Relaxed point defects in In2C3N6 (P6322)

Each is one defect in a periodic cell, named by the atoms that it adds and removes. Nearby atoms may have rearranged, and its site needn't be the most stable one. Unless it was free, the lattice is the bulk crystal's, which may come from another functional.

One interstitial In atom (C18In13N36, charge +3), loosely relaxed in r2SCAN:
67
Lattice="0 0 9.6314 9.1235 5.2674 0 0 10.5349 0" pbc="T T T"
C 4.902 5.248 0.024
C 8.208 6.843 0.026
C 5.17 8.908 0.018
C 1.984 10.669 0
N 2.36 7.028 1.121
N 7.967 10.184 1.114
N 7.898 14.289 1.117
N 2.01 3.423 1.229
N 4.843 4.896 1.206
N 8.5 6.967 1.218
N 4.884 9.103 1.203
N 2.067 10.514 1.236
N 5.022 12.291 1.233
In 3.037 5.333 2.365
In 3.038 8.715 2.364
In 9.1 8.763 2.365
In 6.16 10.45 2.361
In 3.033 12.254 2.37
In 6.104 14.023 2.365
In 9.037 15.715 2.368
N 1.046 1.755 3.518
N 4.066 3.423 3.511
N 1.233 4.897 3.537
N 1.191 9.095 3.533
N 4 10.514 3.516
N 6.698 12.225 3.534
N 7.23 4.908 3.634
N 3.715 7.028 3.628
N 7.296 9.019 3.62
C 3.902 3.453 4.748
C 1.205 5.242 4.722
C 0.937 8.905 4.725
C 4.123 10.667 4.748
C 7.029 12.103 4.716
C 1.134 1.605 4.754
C 7.233 5.246 4.817
C 4.021 6.884 4.81
C 7.037 8.855 4.811
N 1.233 1.421 5.947
N 3.705 3.492 5.942
N 1.243 5.579 5.894
N 0.663 8.774 5.907
N 4.271 10.852 5.936
N 7.313 11.934 5.891
N 7.302 5.595 5.985
N 4.297 6.683 5.982
N 6.744 8.74 5.99
In 0.029 7.009 7.131
In 3.07 5.302 7.191
In 6.155 10.499 7.192
In 3.069 12.279 7.195
In 9.114 15.759 7.197
In 6.109 7.005 7.256
N 2.437 3.497 8.441
N 1.847 6.691 8.38
N 1.879 10.851 8.44
N 7.965 10.864 8.392
N 4.908 11.959 8.431
N 8.531 14.012 8.398
N 4.895 5.583 8.483
N 7.957 6.673 8.476
N 5.483 8.775 8.478
C 2.204 3.457 9.628
C 2.091 6.886 9.56
C 7.998 10.523 9.564
C 4.972 12.141 9.627
C 8.193 14.125 9.565

One interstitial In atom (C18In13N36, charge +1), loosely relaxed in r2SCAN:
67
Lattice="0 0 9.6314 9.1235 5.2674 0 0 10.5349 0" pbc="T T T"
N 1.847 3.804 1.13
N 2.397 7.002 1.134
N 1.847 10.17 1.13
N 7.946 10.179 1.129
N 5.456 12.261 1.132
N 7.931 14.319 1.134
N 4.874 4.876 1.151
N 8.521 6.993 1.158
N 4.875 9.093 1.157
In 3.054 5.288 2.375
In 3.05 8.706 2.376
In 9.104 8.764 2.375
In 6.138 10.475 2.376
In 3.052 12.257 2.381
In 6.131 14.031 2.375
In 9.087 15.746 2.377
N 0.644 1.728 3.615
N 4.265 3.807 3.613
N 1.232 4.883 3.59
N 7.279 4.914 3.612
N 3.707 7.003 3.611
N 1.23 9.097 3.588
N 7.305 9.057 3.615
N 4.255 10.165 3.616
N 6.702 12.255 3.591
C 0.897 1.62 4.816
C 4.04 3.655 4.815
C 1.194 5.235 4.765
C 7.243 5.241 4.793
C 4.002 6.883 4.794
C 0.954 8.901 4.767
C 7.048 8.871 4.799
C 4.23 10.451 4.815
C 7.018 12.125 4.769
N 1.224 5.586 5.936
N 0.646 8.763 5.942
N 7.299 11.939 5.944
N 1.176 1.466 5.993
N 3.76 3.503 5.992
N 7.273 5.568 5.97
N 4.264 6.71 5.975
N 6.759 8.739 5.979
N 4.235 10.785 5.987
In 3.056 5.275 7.182
In 0.013 7.007 7.161
In 6.099 7.004 7.206
In 6.117 10.506 7.185
In 3.053 12.272 7.182
In 9.117 15.773 7.183
N 2.351 3.508 8.382
N 4.885 5.586 8.439
N 1.844 6.708 8.4
N 7.931 6.669 8.436
N 5.469 8.767 8.436
N 1.878 10.782 8.388
N 7.964 10.834 8.403
N 4.934 12.003 8.382
N 8.478 14.012 8.401
C 2.071 3.656 9.559
C 4.915 5.232 9.608
C 2.104 6.881 9.581
C 8.209 6.859 9.611
C 5.155 8.902 9.609
C 1.878 10.453 9.562
C 7.988 10.507 9.58
C 5.209 12.154 9.561
C 8.187 14.139 9.581

One interstitial In atom (C18In13N36, charge +2, atomic moments summing to 0.7 μB), loosely relaxed in r2SCAN:
67
Lattice="0 0 9.6314 9.1235 5.2674 0 0 10.5349 0" pbc="T T T"
C 4.914 5.25 0.008
C 8.2 6.853 0.009
C 5.164 8.896 0.003
N 2.367 7.018 1.134
N 7.959 10.19 1.129
N 7.916 14.302 1.13
N 1.991 3.534 1.219
N 4.864 4.905 1.188
N 8.488 6.982 1.198
N 4.883 9.083 1.187
N 1.996 10.447 1.22
N 5.134 12.262 1.221
In 3.042 5.3 2.374
In 3.045 8.723 2.375
In 9.108 8.759 2.372
In 6.144 10.467 2.373
In 3.043 12.261 2.374
In 6.106 14.023 2.373
In 9.062 15.738 2.377
N 0.949 1.726 3.527
N 4.093 3.532 3.525
N 4.087 10.443 3.528
N 1.215 4.908 3.556
N 7.246 4.917 3.618
N 3.713 7.015 3.615
N 7.291 9.03 3.61
N 1.198 9.081 3.551
N 6.718 12.245 3.551
C 1.192 5.245 4.739
C 0.942 8.893 4.739
C 7.036 12.116 4.733
C 1.046 1.59 4.764
C 3.936 3.537 4.764
C 7.234 5.241 4.803
C 4.013 6.883 4.799
C 7.041 8.861 4.801
C 4.181 10.597 4.763
N 1.236 5.579 5.913
N 0.658 8.763 5.92
N 7.313 11.935 5.908
N 1.188 1.424 5.956
N 3.73 3.518 5.958
N 7.285 5.572 5.977
N 4.283 6.698 5.975
N 6.76 8.74 5.983
N 4.279 10.812 5.952
In 0.021 7.005 7.141
In 3.068 5.281 7.184
In 6.107 7.005 7.236
In 6.14 10.502 7.184
In 3.062 12.275 7.187
In 9.116 15.767 7.184
N 2.405 3.523 8.425
N 1.855 6.706 8.391
N 1.855 10.809 8.422
N 7.973 10.842 8.4
N 4.939 11.958 8.419
N 8.501 14.008 8.401
N 4.896 5.585 8.465
N 7.948 6.671 8.459
N 5.479 8.769 8.461
C 2.171 3.542 9.614
C 2.099 6.886 9.574
C 7.996 10.516 9.577
C 1.928 10.6 9.614
C 5.06 12.125 9.613
C 8.189 14.129 9.575

N in place of one C atom (C17In12N37, charge +1), loosely relaxed in r2SCAN:
66
Lattice="0 0 9.6314 9.1235 5.2674 0 0 10.5349 0" pbc="T T T"
C 4.922 5.268 0.001
C 2.098 6.908 0.016
C 8.234 6.864 0
C 5.125 8.915 0.009
C 7.961 10.535 -0.001
C 8.235 14.206 0
N 1.885 10.238 1.134
N 1.832 3.819 1.163
N 4.886 4.944 1.18
N 2.381 7.045 1.202
N 8.567 6.995 1.173
N 4.839 9.109 1.184
N 7.921 10.18 1.17
N 5.444 12.282 1.162
N 7.928 14.382 1.171
In 0.003 3.513 2.421
In 3.026 5.239 2.395
In 6.092 10.527 2.413
In 6.056 14.014 2.382
In 9.026 5.283 2.479
In 3.104 8.704 2.487
N 4.222 3.783 3.599
N 1.195 4.929 3.639
N 7.196 4.942 3.637
N 1.216 9.141 3.583
N 7.277 9.074 3.634
N 4.233 10.207 3.635
N 6.736 12.293 3.626
N 0.609 1.752 3.7
N 3.698 6.968 3.655
C 3.983 3.652 4.788
C 1.165 5.266 4.816
C 7.167 5.267 4.815
C 3.981 6.884 4.844
C 0.931 8.93 4.762
C 7.025 8.899 4.82
C 4.204 10.535 4.814
C 7.026 12.171 4.81
C 0.931 1.605 4.868
N 0.616 8.781 5.933
N 1.222 1.395 6.047
N 3.707 3.566 5.98
N 1.204 5.604 5.992
N 7.204 5.594 5.994
N 4.227 6.755 6.032
N 6.74 8.776 6.005
N 4.241 10.864 5.992
N 7.284 11.997 5.995
In 3.108 1.829 7.143
In 3.035 5.294 7.238
In 9.032 5.251 7.151
In 0.008 7.022 7.211
In 6.061 7.056 7.248
In 6.097 10.542 7.217
N 2.391 3.489 8.432
N 4.846 11.956 8.444
N 4.896 5.592 8.452
N 1.841 6.712 8.467
N 7.936 6.686 8.458
N 5.45 8.788 8.469
N 1.901 10.823 8.491
N 7.93 10.889 8.459
N 8.58 14.076 8.462
C 2.097 3.624 9.615
N 1.916 10.531 9.629
C 5.126 12.153 9.62

N in place of one In atom (C18In11N37, charge +2, atomic moments summing to 1.4 μB), loosely relaxed in r2SCAN:
66
Lattice="0 0 9.6314 9.1235 5.2674 0 0 10.5349 0" pbc="T T T"
C 2.121 6.889 0.014
C 7.974 10.672 0.049
C 5.191 8.88 0.063
C 5.104 12.133 0.06
C 8.193 13.969 0.089
N 8.286 7.616 0.813
N 2.272 10.276 1.067
N 1.913 3.822 1.181
N 4.989 4.922 1.18
N 2.451 7.012 1.188
N 4.957 9.025 1.252
N 7.966 10.498 1.263
N 5.319 12.252 1.256
N 7.939 13.98 1.261
In 0.004 3.669 2.286
In 3.121 5.249 2.414
In 3.05 8.762 2.448
In 6.114 13.97 2.374
In 6.081 10.548 2.467
N 8.372 5.862 2.826
N 0.101 1.403 3.401
N 7.52 5.132 3.507
N 3.761 7.005 3.633
N 7.366 9.096 3.643
N 4.436 3.938 3.697
N 1.311 4.756 3.664
N 1.335 8.913 3.741
N 4.258 10.186 3.687
N 6.716 12.322 3.69
C 0.488 1.365 4.659
C 4.067 3.672 4.832
C 1.203 5.177 4.813
C 7.334 5.295 4.789
C 4.012 6.887 4.822
C 7.054 8.896 4.812
C 1.004 8.852 4.89
C 4.194 10.523 4.858
C 6.998 12.169 4.868
N 1.024 1.397 5.707
N 7.052 5.382 5.925
N 3.645 3.505 5.97
N 1.194 5.582 5.965
N 4.238 6.712 6.014
N 6.695 8.75 5.976
N 4.201 10.845 6.042
N 7.255 11.956 6.046
N 0.572 8.807 6.064
In 3.023 5.279 7.224
In 9.118 12.246 7.199
In 3.166 12.348 7.242
In 6.012 7.068 7.255
In 6.088 10.523 7.255
In 0.049 10.41 7.387
N 7.962 6.693 8.199
N 2.373 3.504 8.429
N 1.903 10.93 8.366
N 4.888 5.574 8.454
N 1.829 6.713 8.468
N 5.449 8.781 8.499
N 7.953 10.835 8.47
N 4.914 11.973 8.492
N 8.499 13.967 8.516
C 8.171 7.176 9.345
C 2.131 3.636 9.622
C 4.975 5.243 9.629
C 2.109 10.579 9.551

N in place of one In atom (C18In11N37, charge +4, atomic moments summing to 1.4 μB), loosely relaxed in r2SCAN:
66
Lattice="0 0 9.6314 9.1235 5.2674 0 0 10.5349 0" pbc="T T T"
C 4.94 5.23 0.016
C 8.118 14.186 0.003
N 2.379 7.03 1.118
N 8.465 6.988 1.138
N 4.878 9.101 1.102
N 1.838 10.219 1.117
N 7.917 10.201 1.127
N 1.819 3.818 1.166
N 4.893 4.934 1.199
N 5.411 12.338 1.182
N 7.876 14.35 1.188
In 3.023 5.243 2.321
In 9.087 5.253 2.325
In 6.106 10.567 2.293
In 3.045 8.777 2.384
In 6.064 3.514 2.464
N 4.179 3.823 3.639
N 7.29 4.985 3.631
N 6.746 12.257 3.618
N 0.005 3.508 3.703
N 3.395 6.936 3.661
N 1.267 9.373 3.653
N 4.466 10.012 3.653
N 0.223 2.185 3.799
N 1.039 4.361 3.803
N 7.875 9.244 3.785
C 0.942 1.853 4.823
C 3.894 3.656 4.814
C 0.968 5.143 4.833
C 7.297 5.321 4.807
C 3.842 6.82 4.802
C 7.214 8.781 4.799
C 0.957 9.056 4.802
C 4.349 10.45 4.798
C 7.051 12.092 4.791
N 1.384 1.425 5.826
N 1.131 5.736 5.836
N 6.612 8.62 5.797
N 3.55 3.534 5.989
N 7.37 5.684 5.978
N 4.22 6.661 5.954
N 0.645 8.821 5.96
N 4.304 10.851 5.952
N 7.34 11.856 5.961
In 6.026 6.941 7.248
In 0.015 10.505 7.246
In 6.076 10.557 7.245
In 3.153 12.278 7.246
In 9.082 12.39 7.25
In 3.078 5.289 7.264
N 2.3 3.495 8.413
N 1.811 6.695 8.385
N 7.982 6.821 8.373
N 5.481 8.763 8.378
N 7.997 10.776 8.374
N 1.863 10.893 8.388
N 4.961 12.068 8.425
N 8.388 14.081 8.443
N 4.919 5.512 8.454
C 2.046 3.647 9.616
C 2.082 6.893 9.572
C 8.216 6.931 9.587
C 5.159 8.903 9.56
C 7.975 10.493 9.584
C 1.884 10.557 9.574
C 5.166 12.228 9.625

N in place of one In atom (C18In11N37, charge -2), loosely relaxed in r2SCAN:
66
Lattice="0 0 9.6314 9.1235 5.2674 0 0 10.5349 0" pbc="T T T"
C 5.084 12.144 0.007
C 5.237 8.854 0.061
C 8.257 6.785 0.245
N 2.364 10.285 0.955
N 1.807 3.965 1.111
N 2.449 7.037 1.148
N 4.909 4.927 1.172
N 7.877 10.271 1.182
N 5.336 12.274 1.196
N 7.844 14.054 1.163
N 5.004 8.956 1.252
N 8.745 7.02 1.374
In 3.092 5.3 2.387
N 9.122 6.132 2.405
In 2.953 8.821 2.367
In 9.116 8.976 2.398
In 6.018 10.562 2.407
In 6.164 14.089 2.434
N 0.368 1.75 3.439
N 4.104 3.69 3.548
N 1.23 5.008 3.618
N 3.773 7.008 3.611
N 1.265 8.792 3.637
N 4.201 10.191 3.631
N 7.3 9.227 3.684
N 6.656 12.295 3.661
N 6.758 5.006 3.857
C 0.868 1.516 4.562
C 3.886 3.588 4.742
C 1.173 5.319 4.803
C 4.037 6.879 4.798
C 0.999 8.786 4.806
C 4.214 10.521 4.806
C 6.983 12.163 4.832
C 7.042 8.98 4.857
C 7.007 5.285 4.989
N 1.188 1.421 5.738
N 3.65 3.515 5.948
N 1.181 5.619 5.984
N 4.272 6.725 5.994
N 0.659 8.795 6.005
N 6.754 8.8 6.032
N 4.287 10.867 5.976
N 7.279 11.972 6.002
N 7.279 5.633 6.163
In 3.004 1.754 7.123
In 3.059 5.289 7.182
In 0.002 7.124 7.22
In 0.007 10.528 7.216
In 6.125 7.028 7.315
In 6.079 10.554 7.263
N 1.859 10.9 8.273
N 2.382 3.534 8.403
N 1.854 6.707 8.431
N 7.961 10.882 8.448
N 4.86 11.988 8.44
N 8.481 14.065 8.433
N 4.855 5.6 8.456
N 5.488 8.785 8.488
N 7.945 6.689 8.699
C 2.122 10.56 9.451
C 2.079 3.715 9.574
C 4.912 5.257 9.628
C 2.138 6.901 9.604
C 7.952 10.585 9.63
C 8.125 14.051 9.629

N in place of one In atom (C18In11N37, charge -4), loosely relaxed in r2SCAN:
66
Lattice="0 0 9.6314 9.1235 5.2674 0 0 10.5349 0" pbc="T T T"
C 4.977 5.449 0.049
C 2.136 6.995 0.002
C 1.869 10.538 0.018
C 8.218 14.068 0.05
N 7.969 6.288 1.034
N 2.162 3.749 1.119
N 4.679 8.939 1.084
N 5.084 12.643 1.093
N 4.913 5.177 1.233
N 2.266 6.997 1.215
N 1.753 10.127 1.166
N 7.929 14.004 1.233
N 8.156 9.071 1.253
N 8.875 8.604 1.965
In 5.998 3.561 2.371
In 2.873 5.239 2.438
In 2.984 8.743 2.415
In 6.197 10.423 2.402
In 9.074 15.7 2.417
N 4.186 3.904 3.594
N 7.217 4.987 3.613
N 3.612 7.019 3.641
N 1.067 8.834 3.584
N 3.917 10.295 3.609
N 0.772 1.382 3.682
N 6.581 8.489 3.7
N 1.203 5.008 3.771
N 6.668 12.657 3.868
C 1.041 1.47 4.842
C 4.016 3.739 4.791
C 7.227 5.297 4.793
C 4.02 6.929 4.787
C 0.905 8.87 4.792
C 4.041 10.589 4.778
C 1.225 5.377 4.912
C 6.759 8.7 4.863
C 7.009 12.456 4.999
N 4.247 10.937 5.944
N 3.827 3.618 5.989
N 7.286 5.6 5.978
N 4.366 6.775 5.952
N 0.708 8.915 6.002
N 1.264 1.563 6.068
N 1.285 5.729 6.109
N 6.93 8.884 6.102
N 7.32 12.127 6.162
In 0.052 0.146 7.222
In 3.097 1.865 7.183
In 3.147 5.377 7.231
In 0.077 7.171 7.212
In 6.188 7.169 7.22
In 6.096 10.595 7.179
N 2.467 3.617 8.331
N 8.058 6.918 8.312
N 2.022 6.983 8.414
N 5.348 8.868 8.372
N 4.916 12.05 8.362
N 4.987 5.719 8.476
N 1.924 10.925 8.494
N 8.571 14.151 8.504
N 7.903 10.923 8.592
C 8.019 6.587 9.515
C 4.969 8.876 9.544
C 8.658 11.05 9.49
C 2.324 3.688 9.566
C 5.017 12.389 9.552

N in place of one In atom (C18In11N37, charge +3, atomic moments summing to 0.7 μB), loosely relaxed in r2SCAN:
66
Lattice="0 0 9.6314 9.1235 5.2674 0 0 10.5349 0" pbc="T T T"
C 2.121 6.88 0.014
C 7.98 10.643 0.035
C 5.175 8.891 0.059
C 5.123 12.135 0.054
C 8.205 13.957 0.078
N 8.211 7.664 0.849
N 2.304 10.281 1.049
N 1.911 3.804 1.188
N 5.011 4.919 1.182
N 2.44 7 1.191
N 4.927 9.036 1.246
N 7.961 10.427 1.243
N 5.366 12.25 1.245
N 7.957 13.927 1.253
In 0.043 3.664 2.347
In 3.139 5.242 2.411
In 6.134 13.97 2.384
In 3.036 8.741 2.461
In 6.054 10.536 2.481
N 8.343 5.898 2.823
N 0.081 1.425 3.398
N 7.513 5.146 3.507
N 3.77 6.997 3.63
N 4.454 3.922 3.696
N 1.34 4.758 3.675
N 1.299 8.939 3.711
N 7.37 9.109 3.656
N 4.229 10.186 3.69
N 6.731 12.308 3.689
C 0.483 1.367 4.653
C 4.084 3.663 4.833
C 1.218 5.17 4.825
C 7.346 5.303 4.793
C 4.009 6.879 4.82
C 7.06 8.903 4.825
C 0.988 8.861 4.864
C 4.17 10.52 4.863
C 7.013 12.164 4.869
N 1.016 1.389 5.702
N 7.091 5.409 5.935
N 3.661 3.503 5.97
N 1.194 5.563 5.979
N 4.224 6.704 6.014
N 0.575 8.807 6.045
N 6.709 8.754 5.991
N 4.179 10.837 6.049
N 7.267 11.961 6.05
In 3.03 5.265 7.232
In 0.025 6.988 7.181
In 5.971 7.086 7.243
In 6.068 10.533 7.239
In 3.17 12.36 7.233
In 0.025 10.407 7.348
N 7.956 6.731 8.233
N 2.365 3.494 8.433
N 1.878 10.941 8.361
N 4.91 5.564 8.453
N 1.839 6.709 8.464
N 5.453 8.794 8.5
N 7.956 10.842 8.465
N 4.909 11.975 8.491
N 8.499 13.971 8.501
C 8.139 7.223 9.368
C 2.105 10.584 9.538
C 2.125 3.621 9.628
C 4.997 5.238 9.63

N in place of one In atom (C18In11N37, charge +1, atomic moments summing to 0.7 μB), loosely relaxed in r2SCAN:
66
Lattice="0 0 9.6314 9.1235 5.2674 0 0 10.5349 0" pbc="T T T"
C 4.972 5.241 0.004
C 2.123 6.888 0.012
C 7.982 10.675 0.049
C 5.213 8.878 0.068
C 5.1 12.131 0.062
C 8.169 13.962 0.097
N 8.309 7.621 0.792
N 2.233 10.288 1.063
N 1.921 3.836 1.182
N 4.984 4.917 1.185
N 2.451 7.02 1.185
N 4.987 9.006 1.258
N 7.977 10.506 1.264
N 5.307 12.243 1.26
N 7.926 13.971 1.271
In 0.004 3.666 2.267
In 3.124 5.269 2.412
In 3.021 8.806 2.42
In 6.117 13.958 2.375
In 6.084 10.531 2.464
N 8.369 5.856 2.82
N 0.103 1.398 3.386
N 7.516 5.135 3.508
N 3.762 7.015 3.632
N 7.38 9.085 3.638
N 4.427 3.929 3.704
N 1.309 4.755 3.664
N 4.264 10.189 3.681
N 6.711 12.311 3.693
N 1.344 8.92 3.763
C 0.489 1.369 4.646
C 4.057 3.657 4.838
C 1.203 5.176 4.814
C 7.33 5.3 4.79
C 4.013 6.886 4.819
C 7.064 8.889 4.807
C 1.005 8.861 4.907
C 4.209 10.529 4.852
C 7.001 12.155 4.868
N 1.026 1.418 5.691
N 7.031 5.382 5.921
N 3.636 3.484 5.975
N 1.195 5.581 5.965
N 4.238 6.707 6.014
N 6.701 8.747 5.968
N 4.222 10.857 6.034
N 7.266 11.938 6.043
N 0.566 8.816 6.081
In 3.025 5.279 7.23
In 9.118 12.272 7.206
In 6.012 7.079 7.263
In 6.09 10.517 7.258
In 3.137 12.307 7.261
In 0.067 10.398 7.425
N 7.951 6.689 8.187
N 2.391 3.513 8.434
N 1.894 10.932 8.354
N 4.888 5.576 8.462
N 1.831 6.706 8.467
N 5.456 8.787 8.496
N 7.961 10.835 8.47
N 4.919 11.983 8.491
N 8.469 13.961 8.522
C 8.174 7.18 9.327
C 2.089 10.587 9.549
C 2.143 3.648 9.624

N in place of one In atom (C18In11N37, charge -1, atomic moments summing to 0.7 μB), loosely relaxed in r2SCAN:
66
Lattice="0 0 9.6314 9.1235 5.2674 0 0 10.5349 0" pbc="T T T"
C 5.088 12.151 0.028
C 8.122 14.044 0.017
C 5.224 8.851 0.051
C 8.236 6.718 0.285
N 2.276 10.282 0.944
N 1.809 3.957 1.112
N 2.445 7.042 1.141
N 4.937 4.935 1.171
N 4.967 8.984 1.235
N 7.856 10.297 1.173
N 5.329 12.301 1.215
N 7.848 14.094 1.183
N 8.669 7.049 1.433
In 3.111 5.308 2.38
N 9.119 6.178 2.406
In 2.949 8.819 2.361
In 9.116 9.048 2.401
In 5.999 10.573 2.426
In 6.161 14.09 2.451
N 0.442 1.781 3.382
N 4.141 3.723 3.566
N 1.248 5.035 3.626
N 3.78 7.028 3.598
N 1.256 8.831 3.615
N 4.174 10.2 3.631
N 7.297 9.218 3.684
N 6.664 12.307 3.664
N 6.838 5.011 3.866
C 0.889 1.449 4.523
C 3.896 3.586 4.753
C 1.18 5.321 4.817
C 4.038 6.882 4.781
C 0.997 8.779 4.784
C 4.187 10.518 4.811
C 6.985 12.171 4.837
C 7.034 8.976 4.856
C 7.082 5.322 4.989
N 1.268 1.357 5.651
N 3.629 3.492 5.951
N 1.173 5.592 6.004
N 4.269 6.7 5.976
N 0.666 8.751 5.987
N 6.738 8.799 6.029
N 4.258 10.847 5.988
N 7.275 11.979 6.009
N 7.353 5.714 6.156
In 3.062 5.285 7.18
In 0.006 7.083 7.215
In 0.005 10.418 7.214
In 3.069 12.294 7.173
In 6.071 7.027 7.261
In 6.076 10.552 7.252
N 1.785 10.974 8.277
N 2.402 3.534 8.407
N 4.885 5.58 8.444
N 1.864 6.713 8.421
N 7.97 10.857 8.429
N 8.468 14.019 8.45
N 5.504 8.761 8.487
N 4.871 11.968 8.463
N 7.87 6.63 8.785
C 2.045 10.589 9.449
C 2.087 3.713 9.576
C 4.941 5.254 9.623
C 2.139 6.905 9.596
C 7.945 10.588 9.616

N in place of one In atom (C18In11N37, charge -3, atomic moments summing to 0.7 μB), loosely relaxed in r2SCAN:
66
Lattice="0 0 9.6314 9.1235 5.2674 0 0 10.5349 0" pbc="T T T"
C 1.872 10.569 0.042
N 2.033 3.706 1.081
N 4.924 4.925 1.151
N 7.947 6.564 1.152
N 2.372 6.953 1.166
N 4.68 9.089 1.158
N 1.723 10.151 1.184
N 5.364 12.25 1.179
N 7.93 14.131 1.181
N 7.883 9.735 1.574
N 8.574 8.978 2.031
In 2.923 5.148 2.379
In 9.038 5.263 2.426
In 2.907 8.691 2.407
In 6.069 13.978 2.373
In 5.8 10.465 2.542
N 4.232 3.759 3.545
N 3.656 6.977 3.602
N 1.042 8.875 3.558
N 3.822 10.322 3.64
N 6.686 12.241 3.648
N 0.601 1.522 3.723
N 7.236 4.789 3.679
N 1.286 4.954 3.759
N 6.409 8.755 3.757
C 4.059 3.659 4.753
C 7.24 5.198 4.833
C 4.056 6.907 4.756
C 0.907 8.893 4.77
C 3.993 10.586 4.823
C 7.046 12.215 4.819
C 0.979 1.533 4.858
C 1.275 5.361 4.886
C 6.688 8.823 4.922
N 4.398 6.772 5.926
N 3.864 3.598 5.955
N 7.321 5.606 5.982
N 0.73 8.928 5.981
N 4.245 10.896 5.984
N 7.343 12.106 6.007
N 1.295 1.544 6.067
N 1.304 5.743 6.075
N 6.957 8.859 6.147
In 0.082 0.158 7.238
In 3.114 1.864 7.196
In 3.158 5.383 7.192
In 6.199 7.136 7.226
In 0.125 7.177 7.159
In 6.142 10.58 7.203
N 2.523 3.627 8.318
N 8.034 6.886 8.363
N 2.059 6.998 8.372
N 4.989 12.084 8.396
N 4.996 5.709 8.463
N 5.392 8.851 8.462
N 1.954 10.957 8.519
N 8.021 10.969 8.467
N 8.578 14.147 8.45
C 8.704 11.056 9.434
C 2.282 3.669 9.539
C 5 5.318 9.629
C 8.001 6.709 9.598
C 2.2 6.983 9.585
C 5.007 8.933 9.621
C 5.156 12.201 9.606
C 8.224 14.121 9.629

C in place of one N atom (C19In12N35, charge -1), loosely relaxed in r2SCAN:
66
Lattice="0 0 9.6314 9.1235 5.2674 0 0 10.5349 0" pbc="T T T"
C 2.168 3.602 0.027
C 4.927 5.289 0.02
C 2.089 6.888 0.033
C 8.188 14.183 0.007
N 1.949 3.741 1.221
N 4.906 4.999 1.208
N 2.374 7.017 1.218
N 8.517 6.967 1.154
N 4.85 9.066 1.174
N 1.844 10.182 1.163
C 7.972 10.238 1.188
N 5.325 12.36 1.175
N 7.912 14.352 1.188
In 6.154 10.535 2.344
In 6.073 3.512 2.395
In 3.03 5.262 2.429
In 3.066 8.789 2.412
In 9.094 8.809 2.352
In 0.011 10.531 2.409
N 0.642 1.78 3.619
N 7.285 4.945 3.628
N 1.229 9.118 3.645
N 4.281 10.23 3.597
N 6.689 12.328 3.621
N 4.27 3.872 3.661
N 1.223 4.896 3.675
N 3.664 7.04 3.658
N 7.245 8.986 3.669
C 0.941 1.639 4.796
C 3.993 3.664 4.832
C 1.181 5.255 4.842
C 7.247 5.263 4.81
C 3.964 6.894 4.835
C 0.955 8.917 4.822
C 4.237 10.554 4.777
C 6.996 12.202 4.798
C 7 8.846 4.851
N 1.21 1.439 5.977
N 3.683 3.514 6.007
N 1.204 5.61 6.015
N 7.266 5.577 5.992
N 4.235 6.689 6.01
N 0.651 8.772 5.998
N 6.723 8.754 6.045
N 4.252 10.872 5.96
N 7.268 12.016 5.975
In 0.002 0.012 7.21
In 6.071 7.029 7.237
In 6.095 10.529 7.228
In 3.053 12.285 7.208
In 9.099 12.289 7.235
In 3.023 5.266 7.256
N 7.914 6.703 8.431
N 5.362 8.76 8.434
N 1.849 10.86 8.443
N 7.914 10.884 8.379
N 4.865 11.962 8.435
N 2.405 3.497 8.458
N 4.893 5.579 8.462
N 1.84 6.72 8.478
N 8.502 14.07 8.462
C 8.196 6.855 9.614
C 5.09 8.885 9.621
C 1.879 10.522 9.62
C 7.978 10.56 9.583
C 5.088 12.194 9.621

In in place of one N atom (C18In13N35, charge +2), loosely relaxed in r2SCAN:
66
Lattice="0 0 9.6314 9.1235 5.2674 0 0 10.5349 0" pbc="T T T"
C 2.042 3.699 0.009
C 5.127 12.172 0.031
C 7.631 10.47 0.33
N 4.871 9.065 1.062
N 7.895 14.318 1.139
N 1.732 3.971 1.172
N 4.887 4.937 1.16
N 2.37 7.053 1.164
N 8.455 7.086 1.153
N 1.816 10.199 1.177
N 5.407 12.305 1.223
In 6.012 10.52 2.316
In 9.11 12.21 2.345
In 6.016 3.525 2.425
In 3.105 5.249 2.411
In 9.093 5.297 2.352
In 3.078 8.815 2.374
In 0.105 3.391 2.477
N 1.102 8.909 3.53
N 7.349 9.203 3.454
N 0.685 1.676 3.638
N 7.284 4.917 3.595
N 3.667 7.042 3.603
N 4.231 10.208 3.6
N 4.231 3.808 3.656
N 1.251 4.895 3.705
N 6.684 12.295 3.743
C 7.055 8.975 4.644
C 0.973 1.581 4.827
C 3.983 3.617 4.841
C 7.261 5.257 4.774
C 3.978 6.895 4.781
C 0.918 8.844 4.752
C 4.196 10.537 4.782
C 1.192 5.184 4.898
C 6.984 12.145 4.92
N 6.734 8.802 5.804
N 7.306 5.595 5.948
N 0.687 8.777 5.945
N 1.224 1.439 6.01
N 3.704 3.48 6.024
N 4.254 6.691 5.955
N 4.224 10.869 5.958
N 1.173 5.505 6.077
N 7.289 11.936 6.099
In 6.099 7.012 7.147
In 0.009 0.016 7.21
In 3.1 5.25 7.231
In 0.042 7.046 7.194
In 6.016 10.516 7.195
In 3.046 12.288 7.247
N 5.419 8.753 8.328
N 4.924 5.601 8.436
N 1.846 6.728 8.425
N 7.922 6.734 8.418
N 1.855 10.837 8.444
N 8.447 14.016 8.401
N 2.403 3.513 8.494
N 4.889 11.979 8.482
N 7.826 10.734 8.828
C 5.122 8.88 9.512
C 4.937 5.27 9.613
C 2.115 6.922 9.599
C 8.177 6.945 9.595
C 1.867 10.522 9.625
C 8.143 14.158 9.575
